Relaxed surfaces of WCuKS4 (I-4)

Miller indices refer to the conventional cell with roughly a = 7.8 Å, c = 5.4 Å. A slab's termination, or an adsorbate's site, needn't be the most stable one. Unless it was free, the lattice is the bulk crystal's, which may come from another functional.

A (100) slab (4 Cu, 4 K, 16 S and 4 W atoms), relaxed in r2SCAN with the first 12 atoms held:
28
Lattice="5.4431 0 0 0 8.0717 0 0 0 30.7223" pbc="T T F"
S 4.009 5.563 12.39
K 1.361 0 13.343
Cu 0 4.036 13.343
W 2.722 4.036 13.343
S 4.009 2.508 14.297
S 1.434 4.989 14.871
S 4.156 7.118 15.852
S 1.287 1.527 16.426
W 0 0 17.379
Cu 2.722 0 17.379
K 4.082 4.036 17.379
S 1.287 6.544 18.332
S 4.132 6.997 7.775
S 1.244 1.474 8.218
W 5.418 8.045 9.229
Cu 2.698 8.058 9.228
K 4.619 4.041 9.508
S 1.282 6.567 10.253
S 4.131 0.981 10.732
S 1.435 3.067 11.823
S 4.156 0.968 18.899
S 1.409 3.054 19.99
S 4.004 5.54 20.469
K 1.898 8.066 21.215
Cu 5.419 4.05 21.494
W 2.697 4.063 21.493
S 3.966 2.562 22.504
S 1.41 5.11 22.948

A (110) slab (6 Cu, 6 K, 24 S and 6 W atoms), relaxed in r2SCAN with the first 20 atoms held:
42
Lattice="6.3232 0 0 1.6377 9.8262 0 0 0 32.6826" pbc="T T F"
S 5.403 0.987 12.388
S 3.06 5.9 12.388
K 1.99 2.457 13.488
K 5.971 7.37 13.488
S 4.964 3.793 14.587
S 2.621 8.706 14.587
S 4.123 0.539 15.935
S 1.78 5.453 15.935
Cu 0 0 16.341
W 5.152 2.457 16.341
Cu 3.98 4.913 16.341
W 2.809 7.37 16.341
S 0.966 2.049 16.747
S 4.947 6.963 16.747
S 4.231 3.444 18.095
S 1.889 8.357 18.095
K 3.162 0 19.195
K 0.819 4.913 19.195
S 6.135 1.337 20.295
S 3.793 6.25 20.295
K 3.295 0.169 8.469
S 6.326 1.362 8.912
S 3.932 6.356 8.923
S 3.074 3.027 10.159
S 7.014 7.956 10.221
W 4.056 4.959 10.633
W 0.084 0.022 10.686
Cu 5.264 2.5 10.651
Cu 2.872 7.396 10.673
S 6.168 4.558 11.129
S 3.815 9.416 11.27
S 6.92 7.886 21.411
S 2.872 2.98 21.554
Cu 5.042 2.391 22.044
W 3.88 4.873 22.039
Cu 2.757 7.341 22.001
W 7.91 9.785 22.006
S 5.993 4.446 22.514
S 3.712 9.372 22.469
S 5.254 0.836 23.753
S 2.909 5.88 23.781
K 5.783 7.376 24.206

A (130) slab (5 Cu, 5 K, 20 S and 5 W atoms), relaxed in r2SCAN with the first 12 atoms held:
35
Lattice="5.4431 0 0 2.7215 12.7624 0 0 0 28.5448" pbc="T T F"
S 4.009 6.492 12.867
S 4.156 11.357 12.885
K 4.082 1.276 12.996
S 1.434 3.957 13.107
S 6.73 8.822 13.125
Cu 2.722 10.21 14.272
W 5.443 10.21 14.272
S 4.156 3.7 15.437
S 6.73 11.597 15.42
K 1.361 6.381 15.549
S 1.287 1.165 15.677
S 4.156 9.062 15.66
S 4.033 1.121 7.798
S 3.869 11.278 7.79
K 1.287 3.431 8.59
W 8.018 12.544 9.045
Cu 5.298 12.565 9.045
S 1.439 6.248 10.293
S 6.717 11.272 10.297
S 1.138 0.991 10.398
S 4.004 3.691 10.582
K 3.787 9.03 10.826
W 2.718 5.11 11.728
Cu 5.444 5.108 11.728
Cu 2.726 2.55 16.841
W 5.447 2.554 16.846
S 6.87 9.028 17.865
S 1.291 3.927 17.971
K 3.821 11.423 18.032
S 3.988 6.461 18.052
S 4.168 1.401 18.228
W 2.713 7.831 19.249
Cu 5.433 7.827 19.232
S 4.012 9.19 20.414
S 1.425 6.674 20.582

A (310) slab (5 Cu, 5 K, 20 S and 5 W atoms), relaxed in r2SCAN with the first 16 atoms held:
35
Lattice="5.4431 0 0 2.7215 12.7624 0 0 0 29.2709" pbc="T T F"
Cu 2.722 7.657 12.083
W 5.443 7.657 12.083
S 1.287 5.907 12.504
S 1.434 2.131 12.885
K 4.082 11.486 13.359
S 4.156 8.079 13.833
S 4.009 4.303 14.214
W 2.722 2.552 14.635
Cu 5.443 2.552 14.635
S 4.009 0.802 15.057
S 6.877 9.789 15.437
K 1.361 6.381 15.912
S 1.434 2.974 16.386
S 4.009 11.96 16.767
W 2.722 10.21 17.188
Cu 5.443 10.21 17.188
S 6.673 12.494 7.5
K 6.42 9.455 8.725
S 1.077 1.912 8.885
W 5.245 0.148 9.25
Cu 2.522 0.155 9.26
S 3.812 11.141 9.67
S 4.173 7.258 10.286
S 3.962 0.493 11.015
K 4.509 3.706 11.191
S 6.734 9.435 11.767
S 4 8.462 17.592
S 4.216 4.568 17.813
K 4.041 1.308 18.472
S 6.877 10.637 18.924
S 6.803 6.558 19.361
Cu 2.782 4.786 19.615
W 5.507 4.795 19.625
S 1.333 2.977 19.881
S 4.22 5.049 21.371
